Relaxed point defects in Li3Sb (Fm-3m)

Each is one defect in a periodic cell, named by the atoms that it adds and removes. Nearby atoms may have rearranged, and its site needn't be the most stable one. Unless it was free, the lattice is the bulk crystal's, which may come from another functional.

One interstitial Sb atom (Li39Sb14, charge +1), loosely relaxed in r2SCAN:
53
Lattice="9.819 0 -3.273 3.273 -9.819 0 0 3.273 -9.819" pbc="T T T"
Li 13.08 -6.544 -13.074
Li 8.26 1.707 -11.456
Li 11.609 -4.967 -11.376
Li 8.17 -4.885 -11.425
Li 8.191 -1.754 -11.349
Li 9.913 -6.628 -10.02
Sb 3.23 -3.325 -9.984
Li 2.945 0.295 -9.992
Li 6.229 -3.298 -9.921
Sb 9.923 -3.301 -9.869
Sb 6.637 0.093 -9.922
Sb 6.489 -6.545 -9.842
Li 9.716 0.018 -9.848
Li 4.604 -1.249 -8.735
Li 8.315 -5.014 -8.461
Li 4.893 1.69 -8.306
Li 4.797 -4.973 -8.197
Li 8.059 -1.752 -8.182
Li 1.701 -1.633 -8.192
Li 8.178 1.648 -8.195
Li 11.424 -5.056 -8.133
Li 1.623 1.765 -8.089
Li 10.155 -3.061 -6.964
Sb 5.593 -2.679 -6.941
Sb 3.305 0.048 -6.655
Li 6.381 0.06 -6.74
Sb 9.806 -0.017 -6.645
Sb 9.766 -6.607 -6.479
Sb 3.281 -6.532 -6.474
Li 6.706 -6.613 -6.391
Li 3.042 -3.344 -6.26
Sb 7.812 -3.957 -6.044
Li 11.474 -8.304 -5.009
Li 1.704 -1.443 -5.009
Li 4.913 -8.195 -4.93
Li 11.362 -4.906 -4.936
Li 5.021 -4.785 -4.932
Li 8.257 -1.514 -4.916
Li 8.175 -8.258 -4.797
Li 4.774 -1.5 -4.681
Li 8.506 -5.444 -4.227
Li 3.372 -6.555 -3.25
Sb 6.398 -6.642 -3.167
Li 6.839 -3.268 -3.17
Sb 3.179 -3.226 -3.249
Sb 6.588 0.007 -3.237
Li 10.202 -6.893 -3.062
Sb 9.829 -3.22 -3.108
Li 3.149 0.076 -3.057
Li 4.866 -4.787 -1.717
Li 4.907 -1.652 -1.679
Li 1.477 -1.592 -1.686
Li 4.794 -8.26 -1.632

One interstitial Sb atom (Li39Sb14, charge +3), loosely relaxed in r2SCAN:
53
Lattice="9.819 0 -3.273 3.273 -9.819 0 0 3.273 -9.819" pbc="T T T"
Li 11.415 -4.958 -11.55
Li 8.163 -1.749 -11.493
Li 8.203 1.653 -11.498
Li 8.136 -4.907 -11.369
Li 9.782 -0.082 -9.978
Li 9.752 -6.667 -9.939
Sb 3.265 -3.336 -9.922
Sb 6.578 -0.033 -9.948
Sb 6.545 -6.636 -9.847
Sb 9.802 -3.361 -9.625
Li 6.325 -3.091 -9.612
Li 3.321 -0.161 -9.63
Li 1.595 1.62 -8.268
Li 4.896 -5.019 -8.205
Li 1.531 -1.791 -8.239
Li 4.873 1.684 -8.233
Li 8.116 -5.068 -8.13
Li 8.239 -1.54 -8.129
Li 8.089 1.549 -8.143
Li 11.232 -5.243 -7.955
Li 4.288 -2.259 -7.866
Li 5.747 -0.642 -7.58
Sb 6.556 -3.248 -6.615
Sb 3.178 -0.026 -6.591
Li 6.513 -6.685 -6.475
Sb 3.235 -6.61 -6.469
Li 9.75 -3.318 -6.53
Sb 9.682 -6.712 -6.438
Sb 9.748 0.018 -6.427
Sb 2.916 -3.598 -6.155
Li 6.985 0.29 -5.853
Li 8.028 -8.352 -4.877
Li 11.36 -5.003 -4.885
Li 8.098 -4.925 -4.897
Li 4.871 -1.641 -4.893
Li 4.894 -8.287 -4.847
Li 11.526 -8.033 -4.783
Li 5.033 -4.985 -4.845
Li 8.177 -1.762 -4.847
Li 1.521 -1.491 -4.76
Li 9.59 -6.699 -3.442
Li 9.768 0.007 -3.403
Sb 6.528 -6.642 -3.267
Sb 3.172 -3.323 -3.254
Li 3.369 -6.728 -3.221
Sb 9.776 -3.343 -3.246
Sb 6.497 -0.031 -3.202
Li 6.614 -3.251 -3.143
Li 3.275 -0.002 -3.063
Li 4.913 -4.975 -1.691
Li 4.972 -8.215 -1.562
Li 1.552 -1.699 -1.58
Li 4.873 -1.707 -1.627

One interstitial Sb atom (Li39Sb14, charge -1), loosely relaxed in r2SCAN:
53
Lattice="9.819 0 -3.273 3.273 -9.819 0 0 3.273 -9.819" pbc="T T T"
Li 8.149 1.524 -11.603
Li 11.462 -4.923 -11.522
Li 8.267 -1.54 -11.505
Li 8.3 -4.921 -11.434
Li 9.996 -6.825 -10.102
Li 10.101 0.235 -10.141
Li 6.791 -3.172 -10.016
Sb 9.946 -3.206 -9.935
Sb 6.464 0.029 -9.916
Sb 6.583 -6.545 -9.822
Sb 3.27 -3.311 -9.803
Li 3.37 -0.003 -9.791
Li 8.545 -5.236 -8.457
Li 8.559 -1.109 -8.513
Li 1.688 -1.61 -8.304
Li 1.726 1.741 -8.268
Li 11.45 -5.032 -8.22
Li 8.178 1.61 -8.184
Li 4.954 1.655 -8.19
Li 4.986 -4.78 -8.115
Li 4.995 -1.82 -8.115
Sb 7.543 -3.121 -7.459
Sb 3.183 -6.674 -6.647
Li 3.032 -3.237 -6.565
Li 6.509 -0.135 -6.566
Sb 3.266 0.079 -6.645
Sb 9.831 -6.627 -6.454
Li 6.586 -6.41 -6.534
Li 10.065 -3.305 -6.537
Sb 9.909 0.128 -6.449
Sb 5.552 -3.431 -5.641
Li 8.102 -4.729 -4.983
Li 8.106 -1.769 -4.983
Li 4.921 -8.157 -4.912
Li 8.142 -8.202 -4.907
Li 1.649 -1.512 -4.877
Li 11.371 -8.288 -4.83
Li 11.407 -4.935 -4.795
Li 4.539 -5.439 -4.582
Li 4.553 -1.31 -4.638
Li 9.728 -6.544 -3.306
Sb 9.823 -3.238 -3.297
Sb 6.524 0.006 -3.272
Li 9.819 -0.005 -3.277
Sb 6.639 -6.576 -3.173
Sb 3.146 -3.344 -3.163
Li 6.306 -3.376 -3.08
Li 2.997 -6.781 -2.956
Li 3.103 0.277 -2.991
Li 4.799 -1.626 -1.663
Li 4.831 -5.006 -1.591
Li 1.637 -1.624 -1.574
Li 4.946 -8.072 -1.492

One interstitial Sb atom (Li39Sb14, charge +2, atomic moments summing to 0.5 μB), loosely relaxed in r2SCAN:
53
Lattice="9.819 0 -3.273 3.273 -9.819 0 0 3.273 -9.819" pbc="T T T"
Li 11.424 -4.92 -11.648
Li 8.133 -1.752 -11.524
Li 8.215 1.672 -11.501
Li 8.104 -4.9 -11.411
Sb 3.294 -3.324 -9.992
Li 9.797 -0.149 -10.014
Li 9.799 -6.554 -9.9
Sb 6.643 -0.01 -9.944
Sb 6.535 -6.57 -9.814
Sb 9.718 -3.341 -9.691
Li 3.331 -0.243 -9.689
Li 6.37 -3.106 -9.578
Li 1.542 -1.842 -8.254
Li 1.621 1.608 -8.284
Li 4.874 -4.987 -8.161
Li 4.874 1.683 -8.241
Li 8.112 -5.017 -8.105
Li 8.253 -1.524 -8.134
Li 8.126 1.565 -8.121
Li 11.217 -5.129 -7.817
Li 4.172 -2.416 -7.756
Li 5.629 -0.758 -7.708
Sb 6.583 -3.202 -6.591
Sb 3.166 -0.037 -6.618
Li 6.516 -6.694 -6.469
Sb 3.244 -6.636 -6.483
Li 9.694 -3.224 -6.458
Sb 9.675 -6.706 -6.439
Sb 9.789 -0.012 -6.418
Sb 2.79 -3.755 -6.161
Li 6.932 0.206 -5.935
Li 8.023 -8.377 -4.896
Li 4.895 -8.318 -4.851
Li 11.372 -4.989 -4.883
Li 8.088 -4.895 -4.904
Li 4.813 -1.693 -4.916
Li 11.529 -8.06 -4.839
Li 5.037 -4.906 -4.845
Li 8.186 -1.722 -4.793
Li 1.563 -1.579 -4.773
Li 9.57 -6.689 -3.482
Sb 6.527 -6.629 -3.326
Li 3.437 -6.642 -3.209
Sb 9.778 -3.345 -3.242
Sb 6.489 -0.032 -3.218
Sb 3.26 -3.296 -3.085
Li 6.555 -3.184 -3.129
Li 3.267 -0.09 -3.06
Li 4.975 -4.958 -1.665
Li 4.998 -8.193 -1.597
Li 1.605 -1.717 -1.529
Li 4.889 -1.66 -1.529
Li 0.02 0.037 -0.143

Sb in place of one Li atom (Li38Sb14, charge -2), loosely relaxed in r2SCAN:
52
Lattice="9.819 0 -3.273 3.273 -9.819 0 0 3.273 -9.819" pbc="T T T"
Li 11.284 -5.075 -11.547
Li 8.144 -4.92 -11.46
Li 8.214 -1.659 -11.472
Li 8.141 1.598 -11.484
Sb 6.596 -6.691 -9.952
Sb 3.029 -3.312 -9.973
Li 6.463 -3.304 -10.031
Li 3.118 -0.135 -10.013
Li 9.663 -6.674 -9.862
Sb 9.808 -3.284 -9.869
Sb 6.469 -0.141 -9.915
Li 9.803 -0.005 -9.749
Li 4.138 -5.709 -8.909
Li 4.726 -1.714 -8.323
Li 4.86 1.45 -8.325
Li 11.289 -4.994 -8.213
Li 8.164 -4.85 -8.207
Li 8.071 -1.709 -8.179
Li 1.644 -1.646 -8.183
Li 1.592 1.524 -8.238
Li 8.007 1.472 -8.213
Sb 5.679 -4.039 -7.522
Li 6.576 -6.633 -6.925
Li 3.069 -3.595 -6.759
Sb 9.664 -6.672 -6.656
Sb 9.94 0.049 -6.682
Sb 3.278 -0.019 -6.573
Sb 3.043 -6.713 -6.523
Li 9.894 -3.071 -6.431
Li 6.361 -0.044 -6.351
Sb 7.266 -2.638 -5.744
Li 11.292 -5.042 -5.052
Li 11.36 -8.207 -4.993
Li 4.979 -8.135 -4.995
Li 4.951 -4.926 -5.034
Li 4.804 -1.809 -4.988
Li 1.665 -1.691 -4.994
Li 8.087 -8.144 -4.908
Li 8.213 -4.974 -4.926
Li 8.794 -0.979 -4.33
Li 3.214 -6.644 -3.447
Sb 6.514 -6.537 -3.288
Sb 3.146 -3.396 -3.346
Sb 9.906 -3.358 -3.262
Li 3.287 -0.004 -3.326
Sb 6.366 -0.002 -3.264
Li 9.812 -6.554 -3.221
Li 6.623 -3.3 -3.188
Li 4.824 -1.781 -1.754
Li 4.845 -8.247 -1.703
Li 4.778 -4.995 -1.742
Li 1.67 -1.593 -1.666

Sb in place of one Li atom (Li38Sb14, charge -4), loosely relaxed in r2SCAN:
52
Lattice="9.819 0 -3.273 3.273 -9.819 0 0 3.273 -9.819" pbc="T T T"
Li 11.609 -4.997 -11.572
Li 8.261 1.809 -11.578
Li 8.136 -4.885 -11.44
Li 8.176 -1.8 -11.386
Li 9.86 -6.459 -9.893
Sb 3.355 -2.928 -9.876
Sb 6.608 0.005 -9.855
Li 9.739 0.045 -9.892
Sb 6.819 -6.586 -9.78
Sb 9.897 -3.36 -9.804
Li 6.336 -3.288 -9.822
Li 3.231 0.057 -9.783
Li 4.772 -5.048 -8.304
Li 8.163 -1.678 -8.285
Li 1.453 1.729 -8.306
Li 8.229 -4.93 -8.155
Li 1.644 -1.669 -8.18
Li 4.947 -1.524 -8.169
Li 5.042 1.642 -8.234
Li 8.172 1.664 -8.18
Li 11.446 -4.951 -8.036
Sb 9.803 -0.048 -6.89
Li 6.466 -6.614 -6.648
Sb 6.529 -3.268 -6.552
Li 9.821 -3.179 -6.606
Sb 3.266 0.07 -6.645
Sb 9.793 -6.613 -6.474
Li 3.277 -3.368 -6.509
Li 6.591 0.086 -6.471
Sb 3.282 -6.494 -6.22
Li 1.64 -1.596 -5.066
Li 4.916 -8.203 -4.923
Li 8.011 -8.189 -4.874
Li 8.125 -5.01 -4.945
Li 11.424 -4.902 -4.926
Li 4.833 -1.605 -4.946
Li 11.609 -8.263 -4.806
Li 4.913 -4.859 -4.811
Li 8.277 -1.504 -4.822
Li 9.801 -6.615 -3.323
Li 6.73 -3.259 -3.284
Sb 3.176 -3.185 -3.286
Sb 6.231 0.04 -3.316
Sb 9.788 -0.01 -3.276
Li 3.369 -6.588 -3.21
Sb 6.47 -6.533 -3.24
Sb 9.729 -3.624 -3.234
Li 3.199 -0.086 -3.183
Li 4.903 -4.731 -1.704
Li 4.93 -1.658 -1.652
Li 4.794 -8.365 -1.512
Li 1.448 -1.551 -1.524

Sb in place of one Li atom (Li38Sb14, charge -1, atomic moments summing to 0.5 μB), loosely relaxed in r2SCAN:
52
Lattice="9.819 0 -3.273 3.273 -9.819 0 0 3.273 -9.819" pbc="T T T"
Li 8.171 1.58 -11.569
Li 11.3 -5.104 -11.528
Li 8.149 -4.973 -11.46
Li 8.262 -1.619 -11.546
Li 6.653 -3.158 -10.157
Li 3.101 -0.076 -10.056
Li 9.751 -6.764 -9.851
Sb 6.572 -6.714 -9.896
Sb 3.049 -3.301 -9.884
Sb 9.786 -3.281 -9.882
Sb 6.503 -0.098 -9.94
Li 9.71 -0.044 -9.693
Li 4.155 -5.708 -8.834
Li 4.733 -1.565 -8.365
Li 8.234 -4.956 -8.314
Li 4.878 1.455 -8.272
Li 11.311 -4.955 -8.224
Li 1.626 -1.615 -8.17
Li 1.561 1.489 -8.234
Li 8.036 1.49 -8.19
Li 7.983 -1.798 -8.138
Sb 5.788 -3.913 -7.719
Li 6.49 -6.625 -6.91
Li 3.12 -3.586 -6.851
Sb 9.699 -6.66 -6.653
Sb 9.901 0.043 -6.678
Sb 3.265 -0.021 -6.558
Sb 3.071 -6.71 -6.525
Li 9.842 -3.083 -6.37
Li 6.469 -0.052 -6.3
Sb 7.143 -2.79 -5.588
Li 11.327 -5.056 -5.053
Li 5.001 -4.852 -5.078
Li 4.937 -8.162 -5.015
Li 11.413 -8.176 -4.976
Li 1.652 -1.718 -4.989
Li 8.085 -8.139 -4.939
Li 8.239 -5.096 -4.858
Li 4.739 -1.71 -4.889
Li 8.757 -1.012 -4.423
Li 3.262 -6.618 -3.516
Li 3.211 0.075 -3.351
Sb 6.478 -6.57 -3.278
Sb 3.175 -3.386 -3.332
Sb 9.903 -3.361 -3.339
Sb 6.394 0.028 -3.312
Li 9.849 -6.611 -3.177
Li 6.383 -3.456 -3.082
Li 4.818 -1.713 -1.752
Li 4.725 -5.037 -1.683
Li 1.649 -1.561 -1.674
Li 4.815 -8.23 -1.638

Sb in place of one Li atom (Li38Sb14, charge -3, atomic moments summing to 0.5 μB), loosely relaxed in r2SCAN:
52
Lattice="9.819 0 -3.273 3.273 -9.819 0 0 3.273 -9.819" pbc="T T T"
Li 11.543 -5.062 -11.548
Li 8.156 -4.897 -11.472
Li 8.222 1.861 -11.483
Li 8.209 -1.731 -11.404
Li 6.384 -3.338 -9.884
Sb 3.303 -3.118 -9.878
Sb 6.554 -0.025 -9.865
Li 9.794 0.101 -9.869
Sb 6.853 -6.542 -9.769
Li 9.813 -6.419 -9.826
Sb 9.902 -3.346 -9.845
Li 3.253 0.096 -9.793
Li 8.166 -1.681 -8.31
Li 4.827 -5.069 -8.228
Li 1.648 -1.652 -8.199
Li 4.905 -1.626 -8.198
Li 5.02 1.648 -8.218
Li 8.119 1.638 -8.18
Li 1.55 1.813 -8.248
Li 8.24 -4.872 -8.144
Li 11.428 -4.931 -8.029
Sb 9.811 -0.04 -6.906
Li 6.57 -6.545 -6.577
Sb 6.532 -3.271 -6.553
Li 9.861 -3.126 -6.581
Sb 3.284 0.04 -6.644
Sb 9.784 -6.586 -6.464
Li 3.211 -3.417 -6.525
Li 6.495 0.002 -6.528
Sb 3.257 -6.502 -6.187
Li 1.643 -1.614 -5.072
Li 4.826 -1.671 -4.958
Li 11.516 -8.355 -4.858
Li 4.953 -8.184 -4.921
Li 8.044 -8.196 -4.888
Li 8.163 -4.916 -4.909
Li 11.419 -4.898 -4.907
Li 8.238 -1.476 -4.878
Li 4.905 -4.861 -4.791
Li 9.805 -6.642 -3.318
Sb 3.17 -3.202 -3.26
Li 3.255 -0.127 -3.268
Sb 6.213 0 -3.333
Sb 9.802 0.001 -3.285
Li 3.283 -6.646 -3.232
Sb 6.517 -6.517 -3.237
Sb 9.765 -3.427 -3.226
Li 6.688 -3.204 -3.216
Li 4.862 -4.812 -1.696
Li 4.847 -8.404 -1.616
Li 4.914 -1.648 -1.628
Li 1.523 -1.482 -1.556

Li in place of one Sb atom (Li40Sb12, charge -2), relaxed in r2SCAN:
52
Lattice="9.819 0 -3.273 3.273 -9.819 0 0 3.273 -9.819" pbc="T T T"
Li 11.446 -4.979 -11.494
Li 8.181 -4.94 -11.451
Li 8.18 -1.637 -11.455
Li 8.14 1.69 -11.482
Sb 3.216 -3.313 -9.862
Sb 9.839 -3.32 -9.873
Li 3.234 0.011 -9.86
Sb 6.536 0.065 -9.888
Li 9.77 -6.549 -9.755
Li 6.531 -3.284 -9.848
Li 9.735 0.098 -9.842
Sb 6.549 -6.491 -9.723
Li 4.881 -1.651 -8.21
Li 1.66 -1.605 -8.178
Li 8.175 -1.636 -8.203
Li 4.895 1.623 -8.175
Li 8.127 1.63 -8.17
Li 4.817 -4.875 -8.114
Li 11.435 -4.933 -8.149
Li 8.244 -4.804 -8.106
Li 1.659 1.643 -8.134
Sb 9.787 -6.574 -6.563
Li 3.211 -3.342 -6.566
Li 6.538 -3.276 -6.551
Li 6.517 -0.051 -6.581
Sb 9.869 0.035 -6.574
Sb 3.207 -6.58 -6.523
Li 6.55 -6.498 -6.517
Li 9.865 -3.217 -6.538
Sb 3.285 0.031 -6.537
Li 11.41 -8.187 -4.966
Li 4.826 -1.74 -4.991
Li 8.257 -1.679 -4.995
Li 1.642 -1.614 -4.951
Li 4.947 -8.174 -4.927
Li 8.182 -8.168 -4.922
Li 4.904 -4.913 -4.892
Li 8.192 -4.897 -4.89
Li 11.416 -4.939 -4.918
Sb 6.528 -0.061 -3.379
Li 3.336 -6.643 -3.254
Li 6.546 -3.259 -3.251
Li 3.299 0.006 -3.336
Li 9.802 -0.002 -3.285
Sb 6.539 -6.612 -3.208
Li 9.841 -6.548 -3.233
Sb 3.237 -3.224 -3.226
Sb 9.852 -3.236 -3.236
Li 4.934 -8.235 -1.611
Li 4.893 -4.909 -1.641
Li 1.626 -1.572 -1.606
Li 4.897 -1.607 -1.65

One Sb vacancy (Li81Sb26, charge +2, atomic moments summing to 0.2 μB), relaxed in r2SCAN:
107
Lattice="-9.819 0 9.819 0 9.819 9.819 -9.819 9.819 0" pbc="T T T"
Li -6.544 6.53 0.02
Li -1.66 1.619 1.611
Li -4.912 4.914 1.64
Li -8.209 8.163 1.613
Li -3.29 0.019 3.272
Li -6.545 3.274 3.274
Sb -3.271 3.274 3.272
Li -0.259 3.28 3.26
Li -9.801 6.529 3.276
Li -3.292 6.531 3.274
Sb -6.548 6.551 3.272
Li -6.557 9.566 3.26
Sb -9.795 9.844 3.273
Li -4.91 1.643 4.907
Li -8.178 4.911 4.909
Li -4.911 4.905 4.907
Li -1.659 4.937 4.929
Li -11.453 8.185 4.915
Li -8.201 8.16 4.933
Li -4.893 8.169 4.931
Li -11.475 11.433 4.929
Li -8.243 11.409 4.968
Li -9.796 3.274 6.527
Sb -6.543 3.269 6.549
Li -3.286 3.275 6.531
Li -6.546 6.528 6.529
Sb -3.27 6.551 6.55
Sb -13.085 9.816 6.548
Sb -6.549 9.844 6.523
Sb -9.8 13.095 6.528
Li -13.059 6.576 6.576
Sb -9.82 6.55 6.552
Li -0.035 6.579 6.579
Li -9.847 9.789 6.577
Li -3.249 9.792 6.575
Li -6.554 13.114 6.805
Li -8.208 1.619 8.162
Li -11.454 4.914 8.183
Li -8.199 4.925 8.166
Li -4.89 4.935 8.162
Li -14.723 8.186 8.182
Li -11.45 8.178 8.183
Li -8.184 8.185 8.184
Li -4.907 8.181 8.182
Li -1.64 8.189 8.183
Li -14.702 11.427 8.157
Li -8.201 11.432 8.204
Li -4.892 11.442 8.2
Li -11.453 11.45 8.183
Li -11.457 14.736 8.183
Li -8.209 14.76 8.209
Li -6.536 3.253 9.561
Sb -9.794 3.275 9.846
Sb -6.543 6.523 9.842
Sb -13.088 6.555 9.813
Li -9.843 6.575 9.791
Li -3.244 6.578 9.788
Sb -16.364 9.846 9.845
Li -13.057 9.788 9.787
Sb -9.819 9.817 9.817
Li -6.545 9.838 9.837
Sb -3.271 9.816 9.813
Li -0.031 9.791 9.79
Sb -13.111 13.091 9.838
Li -9.804 13.092 9.835
Sb -6.547 13.098 9.817
Li -3.296 13.093 9.839
Sb -9.826 16.37 9.817
Li -11.479 4.931 11.429
Li -8.231 4.97 11.4
Li -14.705 8.162 11.437
Li -8.198 8.198 11.435
Li -4.89 8.206 11.433
Li -18.057 11.398 11.401
Li -14.665 11.405 11.398
Li -11.432 11.43 11.437
Li -14.667 14.777 11.398
Li -11.436 14.753 11.437
Li -11.454 8.186 11.451
Li -8.179 11.462 11.46
Li -4.912 11.456 11.457
Li -8.181 14.725 11.459
Li -11.457 18.001 11.45
Sb -9.797 6.521 13.09
Li -6.534 6.801 13.106
Sb -13.114 9.845 13.095
Li -9.799 9.836 13.093
Sb -6.543 9.816 13.095
Li -12.833 13.086 13.105
Sb -9.82 13.093 13.094
Sb -13.114 16.342 13.093
Li -11.456 8.181 14.734
Li -8.205 8.205 14.749
Li -8.179 11.453 14.727
Li -14.68 11.398 14.784
Li -11.432 11.436 14.756
Li -11.432 14.747 14.754
Li -18.065 14.781 14.786
Li -14.671 14.788 14.784
Li -14.701 18.022 14.753
Li -6.547 9.837 16.346
Sb -13.117 13.092 16.338
Sb -16.367 16.34 16.34
Sb -9.822 9.811 16.372
Li -11.456 11.452 18.001
Li -14.703 14.748 18.023
Li -18.007 18 18.003

Sb in place of one Li atom (Li80Sb28, charge +2), relaxed in r2SCAN:
108
Lattice="-9.819 0 9.819 0 9.819 9.819 -9.819 9.819 0" pbc="T T T"
Li -4.909 4.911 1.646
Li -1.681 1.694 1.687
Li -8.13 8.144 1.686
Li -3.306 0.001 3.308
Li -6.534 3.282 3.287
Sb -3.283 3.282 3.281
Li -9.812 6.498 3.319
Sb -6.534 6.538 3.279
Li -3.29 6.543 3.28
Sb -9.829 9.823 3.283
Li -4.908 1.649 4.909
Li -8.165 4.912 4.91
Li -4.91 4.907 4.911
Li -1.652 4.912 4.906
Li -11.478 8.167 4.918
Li -8.162 8.162 4.917
Li -4.911 8.175 4.906
Li -11.479 11.475 4.921
Li -8.162 11.48 4.917
Li -9.818 3.323 6.495
Sb -6.536 3.28 6.537
Li -3.283 3.285 6.535
Sb -9.815 6.541 6.537
Li -6.533 6.547 6.538
Sb -3.282 6.539 6.534
Li -16.328 9.818 6.511
Sb -13.087 9.819 6.547
Sb -6.535 9.819 6.536
Li -3.323 9.813 6.489
Sb -9.817 13.096 6.539
Li -9.828 9.823 6.62
Li -8.139 1.691 8.129
Li -1.687 8.138 8.127
Li -11.48 4.925 8.155
Li -8.159 4.92 8.159
Li -4.908 4.913 8.168
Li -14.715 8.163 8.152
Li -11.465 8.166 8.168
Li -8.17 8.182 8.17
Li -4.914 8.161 8.168
Li -14.715 11.472 8.155
Li -11.464 11.472 8.169
Li -8.167 11.459 8.17
Li -4.913 11.478 8.164
Li -11.474 14.715 8.16
Li -8.155 14.717 8.155
Li -13.13 3.317 9.821
Sb -9.825 3.285 9.814
Li -6.502 3.315 9.812
Sb -13.096 6.543 9.819
Sb -6.54 6.545 9.816
Li -9.823 6.628 9.816
Sb -16.357 9.817 9.795
Li -13.017 9.817 9.798
Sb -9.818 9.819 9.817
Li -6.622 9.821 9.834
Sb -3.277 9.821 9.836
Sb -0.005 9.818 9.812
Li -9.814 13.009 9.817
Sb -13.095 13.094 9.817
Sb -6.539 13.094 9.814
Li -13.131 16.321 9.823
Sb -9.815 16.353 9.817
Li -11.48 4.921 11.48
Li -8.162 4.923 11.471
Li -14.722 8.161 11.468
Li -11.469 8.179 11.463
Li -8.172 8.166 11.464
Li -4.919 8.166 11.479
Li -17.952 11.495 11.499
Li -14.721 11.475 11.464
Li -11.465 11.456 11.463
Li -8.17 11.472 11.465
Li -4.919 11.475 11.482
Li -14.727 14.725 11.465
Li -11.476 14.717 11.476
Li -8.156 14.713 11.476
Li -11.497 17.946 11.507
Li -9.807 9.815 13.01
Sb -9.817 6.543 13.095
Li -16.315 9.825 13.139
Sb -13.1 9.819 13.099
Sb -6.547 9.819 13.085
Li -19.633 13.14 13.138
Sb -16.355 13.098 13.095
Li -13.102 13.091 13.095
Sb -9.818 13.095 13.096
Li -16.353 16.354 13.097
Sb -13.1 16.357 13.096
Li -11.473 8.156 14.716
Li -8.155 8.164 14.712
Li -14.727 11.463 14.725
Li -11.472 11.477 14.717
Li -8.156 11.471 14.716
Li -17.983 14.725 14.726
Li -14.728 14.731 14.721
Li -11.469 14.726 14.722
Li -14.728 17.989 14.725
Li -9.816 6.495 16.313
Li -13.103 16.355 16.345
Sb -9.807 9.814 16.351
Li -16.346 13.095 16.353
Sb -13.103 13.101 16.351
Sb -16.354 16.355 16.353
Li -11.509 11.498 17.942
Li -17.954 17.944 17.949
Li -14.727 14.727 17.987
Li -16.323 16.324 19.633

One Li vacancy (Li80Sb27, charge -1), relaxed in r2SCAN:
107
Lattice="-9.819 0 9.819 0 9.819 9.819 -9.819 9.819 0" pbc="T T T"
Li -3.244 3.243 0
Li -6.58 6.581 0.007
Li -1.542 1.543 1.541
Li -8.291 8.292 1.536
Li -4.913 4.916 1.633
Li -3.246 0.006 3.246
Li -0.005 3.242 3.244
Li -9.822 6.582 3.244
Li -6.584 9.822 3.242
Li -6.547 3.277 3.277
Sb -3.267 3.27 3.266
Li -3.277 6.543 3.277
Sb -6.562 6.565 3.261
Sb -9.825 9.822 3.348
Li -4.914 1.637 4.912
Li -8.192 4.916 4.91
Li -4.913 4.909 4.91
Li -1.634 4.917 4.913
Li -11.461 8.189 4.917
Li -8.185 8.181 4.915
Li -4.914 8.195 4.91
Li -11.461 11.458 4.919
Li -8.185 11.466 4.916
Li -3.281 3.279 6.546
Li -13.097 6.549 6.548
Sb -9.821 6.549 6.548
Li -6.547 6.544 6.544
Sb -13.095 9.823 6.549
Li -9.822 9.824 6.519
Sb -6.55 9.822 6.548
Sb -9.824 13.095 6.55
Li -6.58 0.001 6.58
Li -9.821 3.242 6.582
Sb -6.558 3.27 6.557
Sb -3.266 6.563 6.559
Li -0.003 6.584 6.583
Li -3.244 9.822 6.582
Li -11.46 4.921 8.183
Li -8.184 4.911 8.183
Li -4.913 4.917 8.191
Li -14.727 8.188 8.186
Li -11.457 8.183 8.187
Li -8.186 8.19 8.184
Li -4.917 8.179 8.182
Li -14.727 11.457 8.184
Li -11.459 11.463 8.187
Li -8.186 11.455 8.186
Li -4.918 11.464 8.182
Li -11.462 14.723 8.183
Li -8.187 14.734 8.186
Li -8.282 1.543 8.283
Li -1.54 8.286 8.285
Li -6.581 3.243 9.822
Sb -9.822 3.347 9.821
Sb -13.094 6.549 9.823
Li -9.821 6.518 9.821
Sb -6.549 6.548 9.82
Li -3.244 6.582 9.822
Sb -16.299 9.822 9.819
Li -13.125 9.823 9.825
Sb -9.821 9.821 9.821
Li -6.519 9.821 9.82
Sb -3.347 9.821 9.825
Sb -13.095 13.096 9.824
Li -9.824 13.126 9.822
Sb -6.55 13.095 9.821
Sb -9.823 16.298 9.822
Li -18.104 11.359 11.36
Li -11.364 18.1 11.362
Li -11.458 4.91 11.458
Li -8.183 4.92 11.461
Li -14.726 8.18 11.462
Li -11.458 8.189 11.458
Li -8.185 8.181 11.458
Li -4.918 8.187 11.46
Li -14.728 11.465 11.462
Li -11.458 11.454 11.46
Li -8.188 11.461 11.457
Li -4.917 11.457 11.459
Li -14.731 14.727 11.453
Li -11.46 14.734 11.46
Li -8.185 14.723 11.461
Sb -9.822 6.549 13.095
Sb -13.094 9.822 13.095
Li -9.822 9.821 13.126
Sb -6.55 9.822 13.096
Sb -16.378 13.081 13.086
Li -13.097 13.099 13.1
Sb -9.822 13.095 13.095
Li -16.364 16.364 13.099
Sb -13.084 16.374 13.088
Li -11.46 8.179 14.729
Li -8.183 8.186 14.726
Li -14.731 11.45 14.733
Li -11.459 11.463 14.729
Li -8.183 11.455 14.728
Li -18.011 14.728 14.733
Li -14.73 14.736 14.734
Li -11.452 14.727 14.734
Li -14.731 18.007 14.733
Sb -9.82 9.821 16.298
Li -16.367 13.101 16.367
Sb -13.082 13.08 16.381
Sb -16.378 16.375 16.379
Li -14.73 14.727 18.012
Li -11.355 11.353 18.108
Li -18.102 18.1 18.104
